Relaxed structures from a DFT study of interstitial H in amorphous In-Ga oxide (In:Ga = 3:1)

They can include metastable forms and reference structures, such as a clean host or a free molecule. Learned potentials proposed many of the starting structures, and made any amorphous part.

A periodic cell (Ga18HIn54O108, charge +1), relaxed in HSE06:
181
Lattice="13.2457 0 0 0 13.2457 0 0 0 13.2457" pbc="T T T"
O 8.15 6.895 0.029
In 3.628 8.279 0.047
O 5.587 11.805 0.01
O 10.03 4.912 0.121
O 1.775 11.423 0.176
In 12.961 11.425 0.257
O 3.536 0.198 0.439
O 6.536 1.174 0.356
Ga 7.193 8.414 0.451
In 12.883 1.741 0.636
In 12.087 4.982 0.601
O 11.376 10.066 0.612
O 3.45 6.186 0.924
O 6.519 3.756 0.995
O 3.696 3.267 1.079
In 8.109 5.15 1.112
O 11.891 13.196 1.17
In 9.786 0.422 1.272
O 1.003 5.088 1.492
O 9.068 2.375 1.556
In 5.305 13.124 1.637
In 12.222 8.207 1.674
O 1.282 1.263 1.76
In 9.372 10.158 1.812
O 1.016 8.466 1.888
O 8.614 12.117 1.878
In 2.124 12.549 1.898
Ga 7.234 2.309 2.015
O 12.192 3.313 1.969
O 3.949 8.848 1.982
In 4.804 4.913 2.055
O 7.436 9.089 2.13
O 11.809 6.221 2.285
O 6.592 6 2.423
O 0.309 11.494 2.484
In 2.048 6.802 2.578
In 2.888 2.299 2.687
O 10.351 8.431 2.749
O 9.361 4.967 2.938
O 6.604 0.877 3.039
O 5.625 11.572 3.04
O 3.562 0.407 3.141
Ga 0.213 4.305 3.149
Ga 4.482 10.152 3.075
In 10.384 3.026 3.231
In 12.012 12.65 3.32
Ga 10.319 6.543 3.381
O 10.715 11.021 3.436
O 10.494 0.884 3.496
O 2.903 11.121 3.483
O 3.649 5.962 3.627
In 1.113 9.89 3.65
O 7.182 3.313 3.701
O 4.356 3.43 3.694
In 7.53 12.203 3.708
O 1.577 3.179 4
O 0.88 5.788 4.079
In 7.102 8.542 4.065
O 12.655 8.652 4.069
In 7.522 5.303 4.172
O 8.68 7.173 4.326
Ga 11.028 9.445 4.274
O 12.308 3.502 4.424
In 5.706 2.249 4.747
O 5.157 9.322 4.665
O 8.022 10.344 4.653
O 2.146 8.413 4.755
O 12.885 0.187 5.02
In 3.527 12.6 4.96
In 2.978 4.414 5.138
O 11.098 6.296 5.143
In 4.015 7.455 5.056
O 6.087 6.854 5.194
O 9.805 2.999 5.29
In 0.036 7.035 5.439
O 5.277 0.319 5.501
In 0.402 2.067 5.465
O 8.389 12.965 5.505
O 0.792 10.818 5.659
In 10.287 0.896 5.812
O 10.387 9.213 5.954
O 2.237 0.748 6.077
In 11.458 4.312 6.066
O 8.105 5.333 6.252
O 2.872 6.102 6.295
In 9.515 7.283 6.262
O 4.359 3.288 6.38
In 9.059 10.907 6.411
O 6.791 2.431 6.607
O 3.491 11.202 6.554
O 10.805 12.212 6.568
In 2.003 9.462 6.696
In 12.85 12.087 6.725
H 1.776 0.194 6.751
In 6.838 0.19 6.808
O 12.01 2.07 6.824
O 1.569 3.354 6.763
In 5.258 10.043 6.791
Ga 6.755 6.472 6.896
In 8.637 3.387 7.037
O 0.303 8.307 7.019
O 12.936 5.515 7.072
O 3.944 8.433 7.066
O 6.876 11.192 7.295
O 7.709 7.96 7.357
O 9.349 1.497 7.717
In 3.112 2.131 7.657
Ga 5.804 3.666 7.734
O 5.509 5.549 7.826
O 10.425 4.273 7.856
Ga 0.95 4.531 8.062
In 3.668 6.54 8.133
O 10.369 7.357 8.163
O 1.006 12.742 8.184
In 12.005 8.658 8.271
O 9.434 10.229 8.408
O 3.991 0.449 8.517
In 3.04 11.899 8.571
In 11.196 2.366 8.714
O 7.488 3.873 8.747
O 6.773 0.197 8.816
O 12.234 10.651 8.858
O 4.792 2.836 8.999
O 2.41 5.162 9.041
O 2.079 9.863 9.019
O 4.696 10.488 8.969
In 11.457 5.696 9.052
O 12.845 4.073 9.319
In 8.621 8.346 9.273
Ga 10.529 11.249 9.424
O 1.976 2.448 9.505
In 6.479 11.437 9.537
O 12.69 7.262 9.675
O 10.28 13.028 9.699
In 8.48 0.988 9.752
Ga 5.158 1.108 9.909
O 4.306 7.565 9.855
Ga 3.666 9.278 9.971
In 1.061 0.686 10.129
Ga 8.265 4.746 10.143
O 12.375 1.461 10.19
O 9.73 2.556 10.217
O 7.653 6.573 10.156
O 7.4 9.721 10.338
In 0.575 10.856 10.3
In 3.535 3.894 10.367
O 10.05 5.254 10.527
O 2.195 12.212 10.571
O 5.086 12.655 10.831
O 10.027 8.318 10.903
O 6.788 1.491 10.971
In 5.829 6.744 11.094
Ga 11.295 0.262 11.191
In 0.292 3.484 11.179
O 7.811 12.263 11.215
O 5.159 4.827 11.343
O 10.298 10.856 11.258
O 4.32 2.129 11.432
O 12.694 12.333 11.546
In 0.168 7.43 11.571
O 13.002 9.528 11.637
Ga 8.473 10.586 11.591
O 3.518 9.753 11.725
O 7.964 4.042 11.856
O 2.233 4.028 12.008
In 9.798 6.635 12.068
Ga 11.139 9.346 12.059
O 0.993 1.609 12.151
In 9.875 3.096 12.21
O 0.052 5.425 12.194
Ga 6.452 13.119 12.184
In 6.128 3.064 12.256
O 2.058 7.222 12.323
In 3.622 11.794 12.262
O 10.149 0.939 12.491
O 11.98 3.115 12.57
O 5.671 7.99 12.741
In 2.876 2.033 12.899
O 11.624 7.571 12.906
Ga 1.998 5.49 13.119
O 8.512 9.673 13.142

A periodic cell (Ga18HIn54O108, charge -1), relaxed in r2SCAN:
181
Lattice="13.2457 0 0 0 13.2457 0 0 0 13.2457" pbc="T T T"
In 3.618 8.259 0.043
O 5.594 11.818 0.024
O 10.016 4.989 0.128
O 1.881 11.337 0.288
In 13.07 11.347 0.266
O 6.529 1.189 0.389
Ga 7.152 8.415 0.389
O 3.534 0.224 0.508
In 12.08 4.985 0.534
In 12.844 1.694 0.661
O 11.496 10.014 0.706
O 3.484 6.149 0.879
O 6.488 3.787 1.01
O 3.675 3.261 1.097
In 8.108 5.186 1.09
O 11.839 13.114 1.082
In 9.683 0.365 1.246
O 9.044 2.425 1.417
O 1.016 5.116 1.432
In 12.215 8.169 1.741
In 5.3 13.119 1.692
In 9.361 10.005 1.834
O 8.535 12.015 1.802
O 1.179 1.2 1.905
O 12.175 3.3 1.944
O 1.042 8.456 1.881
Ga 7.23 2.309 1.995
O 3.95 8.761 2.022
In 2.137 12.556 1.965
In 4.819 4.894 2.062
O 7.325 9.06 2.079
O 10.205 8.096 2.308
O 11.948 6.047 2.4
O 6.613 6.047 2.452
In 2.1 6.784 2.517
O 0.286 11.497 2.525
In 2.822 2.295 2.7
O 9.357 4.936 2.944
O 5.679 11.521 2.992
O 6.664 0.847 3.067
Ga 0.08 4.501 3.103
Ga 4.516 10.13 3.053
O 3.545 0.421 3.247
In 10.386 3.004 3.197
In 11.883 12.591 3.234
O 10.342 0.842 3.319
Ga 10.321 6.535 3.338
O 10.53 10.933 3.372
O 2.95 11.093 3.424
O 3.674 5.959 3.628
In 1.166 9.88 3.607
O 7.161 3.281 3.694
O 4.345 3.417 3.689
In 7.59 12.14 3.685
O 1.533 3.303 3.941
In 6.992 8.385 3.964
O 12.564 8.703 3.98
O 0.929 5.868 4.081
In 7.541 5.257 4.191
O 8.668 7.161 4.316
O 12.259 3.606 4.389
O 7.834 10.229 4.62
In 5.651 2.168 4.729
O 5.094 9.264 4.664
Ga 11.373 9.927 4.681
O 12.54 0.407 4.929
O 2.07 8.424 4.851
In 2.975 4.404 5.147
O 11.105 6.331 5.13
In 3.962 7.44 5.085
In 3.263 12.573 5.098
O 6.056 6.781 5.217
H 12.21 11.131 5.226
O 9.821 2.925 5.286
In 0.417 2.178 5.382
In 0.053 7.133 5.415
O 5.199 0.24 5.5
O 1.251 11.133 5.533
O 8.512 12.801 5.596
In 10.453 0.905 5.896
O 10.334 9.265 6.038
O 1.925 0.725 6.099
In 11.474 4.354 6.094
In 9.525 7.296 6.221
O 8.142 5.342 6.278
O 2.855 6.084 6.336
O 4.337 3.197 6.38
In 8.732 10.69 6.41
O 6.814 2.377 6.57
In 0.102 12.503 6.582
O 1.59 3.442 6.738
O 3.577 11.195 6.693
In 6.796 0.143 6.781
In 2.023 9.551 6.754
In 5.263 9.966 6.81
O 12.1 2.254 6.856
Ga 6.775 6.472 6.919
O 0.146 8.612 6.872
In 8.656 3.362 7.032
O 11.243 12.488 7.032
O 12.956 5.651 7.059
O 3.936 8.394 7.098
O 7.669 8.042 7.324
O 6.808 11.185 7.312
In 2.99 1.994 7.605
Ga 5.795 3.601 7.708
O 9.453 1.521 7.765
O 5.532 5.496 7.807
O 10.409 4.335 7.873
Ga 0.972 4.623 8.019
In 3.714 6.516 8.171
O 10.309 7.4 8.177
In 11.919 8.741 8.27
O 4.093 0.415 8.448
O 9.371 10.462 8.38
O 0.975 12.478 8.513
Ga 10.708 11.709 8.611
O 7.492 3.808 8.745
In 3.127 11.892 8.71
O 6.852 0.201 8.808
In 11.248 2.418 8.785
O 4.804 2.802 8.997
In 11.497 5.76 9.045
O 2.132 9.793 9.047
O 4.767 10.429 9.047
O 12.13 10.602 9.04
O 2.409 5.178 9.07
O 12.884 4.16 9.27
In 8.643 8.367 9.276
O 2.003 2.333 9.522
O 12.734 7.347 9.619
In 6.541 11.441 9.576
In 8.522 1.053 9.777
O 10.281 13.067 9.757
Ga 5.194 1.105 9.886
O 4.394 7.518 9.885
Ga 3.722 9.218 10.018
Ga 8.429 4.611 10.127
O 7.735 6.523 10.072
O 12.416 1.612 10.247
O 9.642 2.766 10.23
In 0.598 10.869 10.226
In 0.969 0.612 10.282
In 3.515 3.834 10.329
O 7.479 9.722 10.367
O 10.128 5.361 10.548
O 2.28 12.197 10.702
O 5.123 12.661 10.823
O 10.058 8.508 10.94
O 6.819 1.492 10.996
In 0.221 3.405 11.139
In 5.957 6.672 11.123
O 7.829 12.252 11.245
O 4.345 2.094 11.434
O 5.132 4.804 11.354
Ga 11.012 12.884 11.438
In 0.163 7.439 11.552
Ga 8.585 10.598 11.609
O 12.802 12.376 11.57
O 13.082 9.576 11.697
O 10.373 11.098 11.695
O 3.511 9.732 11.75
O 7.968 4.067 11.891
O 2.216 3.979 11.975
O 0.046 5.389 12.108
In 9.793 6.735 12.067
Ga 11.218 9.438 12.122
Ga 6.473 13.125 12.2
O 0.992 1.583 12.26
In 9.825 3.02 12.33
In 6.123 3.085 12.251
O 2.06 7.195 12.294
In 3.648 11.78 12.314
O 9.99 0.824 12.456
O 11.915 3.095 12.6
O 5.632 8.02 12.68
In 2.896 2.038 12.891
O 11.667 7.541 12.891
Ga 2.003 5.457 13.062
O 7.98 6.841 13.085
O 8.519 9.605 13.13

A periodic cell (Ga18HIn54O108, charge -1), relaxed in HSE06:
181
Lattice="13.2457 0 0 0 13.2457 0 0 0 13.2457" pbc="T T T"
In 3.637 8.245 0.043
O 5.564 11.82 0.007
O 10.022 4.948 0.107
O 1.858 11.372 0.293
In 13.056 11.38 0.296
O 6.526 1.173 0.362
Ga 7.158 8.375 0.401
O 3.53 0.227 0.513
In 12.069 4.963 0.558
In 12.857 1.693 0.667
O 11.533 10.006 0.678
O 3.482 6.147 0.897
O 6.492 3.763 0.987
O 3.649 3.269 1.111
In 8.115 5.148 1.081
O 11.854 13.129 1.111
In 9.7 0.359 1.277
O 9.045 2.401 1.447
O 1.023 5.111 1.46
In 12.211 8.177 1.743
In 5.301 13.121 1.663
In 9.327 10.005 1.825
O 8.525 12.031 1.817
O 1.196 1.214 1.892
O 1.022 8.448 1.928
Ga 7.228 2.303 1.99
O 12.18 3.296 1.955
O 3.937 8.811 1.993
In 2.135 12.567 1.977
In 4.812 4.888 2.065
O 7.328 9.021 2.091
O 10.221 8.126 2.338
O 6.61 5.992 2.436
O 11.935 6.059 2.386
In 2.083 6.778 2.528
O 0.296 11.513 2.547
In 2.817 2.304 2.711
O 9.366 4.934 2.931
O 6.638 0.851 3.046
O 5.654 11.535 2.974
Ga 0.089 4.5 3.117
Ga 4.488 10.149 3.061
O 3.527 0.433 3.248
In 10.395 2.997 3.203
O 10.373 0.843 3.335
Ga 10.316 6.542 3.333
O 10.537 10.932 3.292
In 11.893 12.588 3.266
O 2.93 11.116 3.468
O 3.664 5.969 3.627
In 1.149 9.889 3.639
O 7.159 3.28 3.687
O 4.348 3.418 3.695
In 7.556 12.153 3.677
O 1.546 3.311 3.963
In 7 8.407 3.99
O 12.557 8.722 4.012
O 0.905 5.885 4.087
In 7.554 5.255 4.167
O 8.662 7.155 4.319
O 12.268 3.607 4.395
Ga 11.332 9.944 4.637
O 7.803 10.255 4.607
In 5.667 2.187 4.733
O 5.079 9.278 4.661
O 12.568 0.428 4.944
O 2.07 8.432 4.859
O 11.098 6.332 5.131
In 3.957 7.452 5.077
In 3.297 12.617 5.094
In 3.001 4.4 5.154
O 6.058 6.819 5.211
H 12.116 11.213 5.157
O 9.841 2.915 5.286
In 0.432 2.191 5.4
In 0.025 7.138 5.413
O 5.22 0.26 5.493
O 1.157 11.069 5.582
O 8.491 12.797 5.588
In 10.489 0.924 5.907
O 10.266 9.298 5.963
O 1.943 0.723 6.101
In 11.484 4.357 6.09
O 8.124 5.303 6.236
In 9.548 7.33 6.212
O 2.907 6.076 6.323
O 4.352 3.191 6.384
In 8.696 10.702 6.397
O 6.824 2.377 6.577
In 0.118 12.518 6.594
O 1.61 3.437 6.75
O 3.529 11.227 6.681
In 6.804 0.145 6.775
In 1.997 9.539 6.762
In 5.199 10.003 6.793
O 12.115 2.276 6.863
Ga 6.795 6.452 6.888
O 0.161 8.547 6.918
In 8.667 3.36 7.022
O 11.277 12.527 7.047
O 12.964 5.629 7.054
O 3.912 8.413 7.098
O 7.73 7.981 7.332
O 6.769 11.167 7.291
In 3.01 1.997 7.605
Ga 5.81 3.603 7.715
O 9.474 1.531 7.759
O 5.547 5.501 7.796
O 10.419 4.333 7.859
Ga 0.98 4.617 8.028
In 3.731 6.515 8.155
O 10.358 7.429 8.165
O 9.362 10.49 8.343
O 4.096 0.415 8.449
In 11.996 8.709 8.357
O 0.975 12.505 8.527
Ga 10.709 11.708 8.591
O 7.514 3.827 8.731
In 3.108 11.909 8.71
O 6.883 0.171 8.79
In 11.259 2.42 8.783
O 4.819 2.801 9.001
O 2.439 5.171 9.048
In 11.49 5.743 9.035
O 4.742 10.453 9.043
O 12.133 10.603 9.029
O 2.116 9.819 9.054
O 12.9 4.178 9.292
In 8.663 8.347 9.274
O 2.036 2.327 9.512
In 6.533 11.433 9.562
O 12.743 7.284 9.662
In 8.53 1.051 9.752
O 10.276 13.05 9.764
Ga 5.19 1.103 9.889
O 4.371 7.536 9.867
Ga 3.702 9.238 10.013
Ga 8.408 4.635 10.131
O 7.713 6.529 10.094
O 12.454 1.642 10.225
O 9.665 2.737 10.225
In 0.583 10.901 10.236
In 0.985 0.637 10.281
In 3.516 3.826 10.327
O 7.492 9.717 10.324
O 10.106 5.377 10.524
O 2.269 12.208 10.708
O 5.119 12.662 10.812
O 6.822 1.482 10.964
O 10.047 8.492 10.95
In 5.914 6.67 11.082
In 0.217 3.414 11.159
O 7.807 12.221 11.243
O 5.145 4.792 11.324
O 4.352 2.1 11.443
Ga 10.977 12.846 11.452
In 0.169 7.419 11.585
O 13.076 9.542 11.631
Ga 8.566 10.572 11.601
O 12.773 12.366 11.59
O 10.35 11.069 11.695
O 3.531 9.726 11.759
O 7.982 4.036 11.876
O 2.22 3.988 11.97
In 9.816 6.718 12.076
Ga 11.235 9.43 12.108
In 6.14 3.071 12.229
O 0.044 5.376 12.157
Ga 6.464 13.111 12.184
O 1.006 1.597 12.26
In 9.841 2.992 12.307
O 2.055 7.189 12.33
In 3.631 11.777 12.318
O 9.999 0.805 12.486
O 11.921 3.073 12.611
O 5.646 7.958 12.687
In 2.906 2.042 12.897
O 11.666 7.54 12.892
Ga 2.005 5.445 13.087
O 8.049 6.833 13.14
O 8.477 9.612 13.138

A periodic cell (Ga18HIn54O108, charge -1), relaxed in r2SCAN:
181
Lattice="13.2457 0 0 0 13.2457 0 0 0 13.2457" pbc="T T T"
O 8.143 6.924 0.026
In 3.635 8.282 0.043
O 10.029 4.948 0.142
O 1.93 11.328 0.3
In 13.107 11.319 0.26
O 6.567 1.183 0.351
Ga 7.17 8.447 0.4
O 3.533 0.245 0.504
In 12.083 5.012 0.579
In 12.878 1.711 0.686
O 11.42 10.055 0.75
O 3.446 6.19 0.891
O 6.452 3.778 1
O 3.618 3.315 1.105
In 8.092 5.151 1.077
O 11.849 13.137 1.077
In 9.709 0.419 1.282
O 9.049 2.457 1.43
O 0.976 5.157 1.453
In 5.321 13.13 1.629
In 12.198 8.228 1.757
In 9.305 10.151 1.821
O 1.005 8.521 1.925
O 8.53 12.1 1.858
O 1.155 1.182 1.994
Ga 7.224 2.314 1.965
O 12.206 3.35 1.987
In 4.786 4.927 2.049
O 3.9 8.806 2.028
In 2.153 12.55 1.976
O 7.36 9.069 2.101
O 11.78 6.222 2.315
O 6.579 6.032 2.44
In 2.05 6.832 2.534
O 0.294 11.486 2.487
In 2.843 2.29 2.697
O 10.282 8.449 2.806
O 9.336 4.962 2.945
O 6.627 0.87 3.029
O 5.619 11.534 2.972
Ga 0.171 4.415 3.143
Ga 4.434 10.162 3.084
O 3.587 0.433 3.216
In 10.384 3.053 3.212
In 11.964 12.659 3.207
O 10.405 0.908 3.335
Ga 10.278 6.548 3.397
O 10.608 11.086 3.506
O 3.623 5.976 3.63
O 2.887 11.135 3.552
O 7.202 3.272 3.675
O 4.369 3.434 3.676
In 1.084 9.913 3.697
In 7.499 12.192 3.703
O 1.579 3.309 3.961
O 0.828 5.907 4.042
In 6.973 8.436 3.992
O 12.568 8.728 4.097
In 7.495 5.257 4.177
O 8.616 7.148 4.325
Ga 10.935 9.506 4.334
O 12.297 3.584 4.43
O 7.919 10.265 4.544
In 5.69 2.199 4.714
O 5.058 9.289 4.665
O 12.622 0.395 4.9
O 2.009 8.418 4.891
O 11.067 6.313 5.146
In 3.906 7.462 5.093
In 3.387 12.674 5.092
In 3.031 4.397 5.16
O 6.007 6.809 5.21
O 9.845 2.954 5.298
In 0.442 2.166 5.403
O 5.29 0.259 5.47
In 0.022 7.123 5.475
O 8.495 12.896 5.492
O 0.792 10.926 5.614
In 10.452 0.9 5.832
O 10.236 9.279 6.016
O 1.965 0.704 6.08
In 11.482 4.327 6.124
O 8.083 5.303 6.257
O 2.837 6.068 6.336
In 9.459 7.243 6.253
O 4.364 3.188 6.369
In 8.721 10.809 6.379
O 6.833 2.415 6.557
O 3.357 11.214 6.645
In 0.11 12.561 6.619
O 1.624 3.412 6.743
In 6.892 0.205 6.771
In 1.846 9.528 6.816
In 5.09 10.023 6.785
O 12.121 2.142 6.879
Ga 6.729 6.455 6.899
O 11.245 12.427 6.871
O 12.982 5.581 7.039
In 8.676 3.354 7.056
O 0.08 8.447 7.069
O 3.826 8.417 7.106
O 6.67 11.217 7.106
O 7.655 7.976 7.353
In 3.017 1.994 7.614
O 9.42 1.461 7.733
Ga 5.814 3.61 7.716
O 5.499 5.498 7.821
O 10.457 4.209 7.919
Ga 1.014 4.607 8.016
O 10.312 7.122 8.118
In 3.694 6.543 8.167
In 11.713 8.777 8.31
O 8.923 11.505 8.307
O 4.086 0.398 8.41
O 0.956 12.542 8.543
H 9.91 9.447 8.594
Ga 10.685 11.891 8.552
O 7.495 3.851 8.74
In 3.098 11.907 8.721
O 6.789 0.255 8.783
In 11.224 2.305 8.807
O 4.819 2.784 8.984
O 4.775 10.468 8.995
O 12.056 10.713 9.005
O 2.439 5.182 9.068
In 11.544 5.706 9.063
O 2.109 9.837 9.084
O 12.968 4.204 9.299
In 8.672 8.19 9.311
In 6.687 11.422 9.374
O 2.053 2.34 9.529
O 12.556 7.43 9.728
O 10.498 0.022 9.767
In 8.54 0.939 9.777
Ga 5.221 1.073 9.845
O 4.395 7.554 9.87
Ga 3.742 9.266 10.002
O 9.594 2.728 10.235
Ga 8.46 4.546 10.154
O 7.756 6.474 10.187
In 0.522 10.92 10.202
In 1.001 0.654 10.321
O 12.5 1.725 10.281
In 3.532 3.828 10.321
O 7.517 9.698 10.257
O 10.156 5.31 10.573
O 2.264 12.209 10.715
O 5.142 12.645 10.784
O 6.846 1.481 10.977
In 5.91 6.668 11.093
O 9.949 8.519 11.098
O 7.879 12.257 11.141
In 0.235 3.456 11.175
O 5.138 4.793 11.349
O 4.37 2.094 11.424
Ga 8.596 10.558 11.519
Ga 11.029 12.883 11.487
In 0.149 7.49 11.577
O 12.822 12.413 11.618
O 13.055 9.645 11.749
O 3.588 9.745 11.748
O 10.375 11.109 11.652
O 7.981 4.074 11.936
O 2.225 4.021 11.973
O 0.044 5.435 12.147
In 9.824 6.682 12.09
Ga 6.504 13.101 12.126
In 6.149 3.06 12.231
Ga 11.186 9.45 12.16
O 1.026 1.607 12.307
In 9.852 3.008 12.325
O 2.047 7.245 12.305
In 3.675 11.802 12.284
O 9.987 0.821 12.482
O 11.938 3.106 12.647
O 5.663 7.952 12.718
In 2.934 2.07 12.877
O 11.663 7.59 12.949
Ga 1.978 5.495 13.066
O 8.422 9.753 13.143
O 5.626 11.828 13.234

A periodic cell (Ga18HIn54O108, charge -1), relaxed in HSE06:
181
Lattice="13.2457 0 0 0 13.2457 0 0 0 13.2457" pbc="T T T"
In 3.649 8.27 0.041
O 10.033 4.919 0.128
O 8.176 6.906 0.054
O 6.562 1.166 0.333
In 13.091 11.34 0.27
O 1.9 11.366 0.297
Ga 7.176 8.413 0.411
O 3.528 0.249 0.508
In 12.077 4.992 0.598
In 12.887 1.711 0.68
O 11.435 10.056 0.741
O 3.435 6.186 0.901
O 6.462 3.758 0.982
O 3.606 3.309 1.119
In 8.097 5.125 1.071
O 11.86 13.155 1.106
In 9.727 0.42 1.307
O 9.047 2.432 1.469
O 0.975 5.143 1.471
In 5.315 13.13 1.608
In 12.195 8.235 1.752
In 9.292 10.146 1.822
O 8.555 12.101 1.878
O 1.172 1.2 1.964
Ga 7.219 2.309 1.969
O 12.205 3.345 1.996
O 0.991 8.505 1.962
O 3.909 8.847 1.993
In 2.144 12.559 1.98
In 4.774 4.919 2.052
O 7.371 9.035 2.11
O 11.754 6.243 2.286
O 6.574 5.984 2.426
In 2.028 6.81 2.537
O 0.299 11.493 2.504
In 2.842 2.29 2.707
O 10.287 8.463 2.801
O 9.34 4.957 2.937
O 6.604 0.871 3.014
O 5.615 11.545 2.955
Ga 4.427 10.176 3.081
O 3.555 0.433 3.224
In 10.39 3.047 3.221
Ga 0.183 4.397 3.158
In 11.972 12.66 3.228
O 10.425 0.909 3.363
Ga 10.275 6.552 3.392
O 10.625 11.089 3.496
O 3.61 5.985 3.628
O 2.881 11.142 3.559
O 7.184 3.273 3.676
O 4.364 3.434 3.685
In 1.081 9.915 3.711
In 7.484 12.204 3.691
O 1.588 3.306 3.979
O 0.799 5.914 4.041
In 6.979 8.452 4.009
O 12.565 8.737 4.116
In 7.507 5.256 4.157
O 8.618 7.149 4.322
Ga 10.934 9.514 4.326
O 12.303 3.575 4.437
O 7.893 10.285 4.534
In 5.692 2.211 4.724
O 5.049 9.297 4.659
O 12.655 0.397 4.904
O 2.007 8.425 4.906
O 11.062 6.31 5.141
In 3.904 7.472 5.084
In 3.379 12.686 5.093
In 3.048 4.391 5.169
O 6.014 6.839 5.2
O 9.856 2.952 5.3
In 0.45 2.171 5.423
O 5.276 0.278 5.47
In 0.008 7.13 5.476
O 8.466 12.895 5.487
O 0.787 10.918 5.635
In 10.467 0.915 5.837
O 10.197 9.29 5.985
O 1.971 0.71 6.092
In 11.495 4.33 6.122
O 8.078 5.284 6.223
In 9.475 7.258 6.247
O 2.885 6.063 6.324
O 4.373 3.183 6.374
In 8.697 10.812 6.359
O 6.839 2.409 6.567
O 3.344 11.23 6.647
In 0.126 12.563 6.62
In 6.871 0.195 6.763
O 1.637 3.413 6.752
In 1.836 9.523 6.823
In 5.057 10.041 6.781
O 12.123 2.16 6.876
Ga 6.746 6.444 6.873
O 11.271 12.473 6.884
In 8.683 3.358 7.047
O 12.997 5.571 7.026
O 0.077 8.437 7.08
O 3.818 8.426 7.104
O 6.654 11.2 7.107
O 7.692 7.937 7.358
In 3.029 1.999 7.616
O 9.433 1.474 7.729
Ga 5.825 3.608 7.723
O 5.516 5.499 7.801
O 10.473 4.204 7.91
Ga 1.028 4.614 8.021
O 10.338 7.118 8.103
In 3.72 6.543 8.154
O 8.94 11.484 8.269
O 4.079 0.401 8.416
In 11.738 8.763 8.351
Ga 10.687 11.891 8.538
O 0.955 12.556 8.546
H 9.94 9.424 8.603
O 7.515 3.868 8.726
In 3.086 11.918 8.723
O 6.799 0.232 8.771
In 11.218 2.302 8.794
O 4.832 2.783 8.99
O 2.478 5.177 9.046
O 4.763 10.485 8.998
O 12.059 10.717 8.999
In 11.538 5.699 9.064
O 2.103 9.859 9.086
O 12.999 4.253 9.325
In 8.687 8.175 9.313
In 6.686 11.411 9.366
O 2.076 2.338 9.521
O 10.471 0.004 9.775
In 8.533 0.949 9.756
Ga 5.217 1.07 9.844
O 12.551 7.41 9.751
O 4.387 7.567 9.858
Ga 3.732 9.28 10
O 12.521 1.752 10.242
O 9.605 2.714 10.228
Ga 8.447 4.566 10.156
O 7.736 6.48 10.19
O 7.532 9.694 10.23
In 0.511 10.944 10.207
In 1.007 0.676 10.309
In 3.536 3.824 10.323
O 10.138 5.329 10.563
O 2.246 12.219 10.715
O 5.123 12.657 10.786
O 6.843 1.473 10.954
In 5.889 6.666 11.072
O 9.936 8.506 11.116
O 7.852 12.232 11.141
In 0.234 3.466 11.184
O 5.152 4.786 11.326
O 4.373 2.108 11.438
Ga 8.576 10.54 11.524
Ga 10.995 12.861 11.493
In 0.147 7.487 11.592
O 12.791 12.413 11.631
O 13.047 9.641 11.721
O 10.351 11.094 11.664
O 3.593 9.741 11.753
O 7.992 4.045 11.924
O 2.225 4.032 11.967
In 9.842 6.675 12.106
Ga 6.486 13.092 12.115
In 6.16 3.049 12.217
O 0.04 5.434 12.185
Ga 11.19 9.448 12.153
O 1.033 1.624 12.293
In 9.868 2.995 12.299
O 2.034 7.248 12.33
In 3.654 11.802 12.285
O 9.999 0.818 12.509
O 11.945 3.094 12.649
O 5.673 7.917 12.718
In 2.937 2.074 12.883
O 11.666 7.602 12.944
Ga 1.968 5.493 13.076
O 8.398 9.745 13.154
O 5.595 11.83 13.223
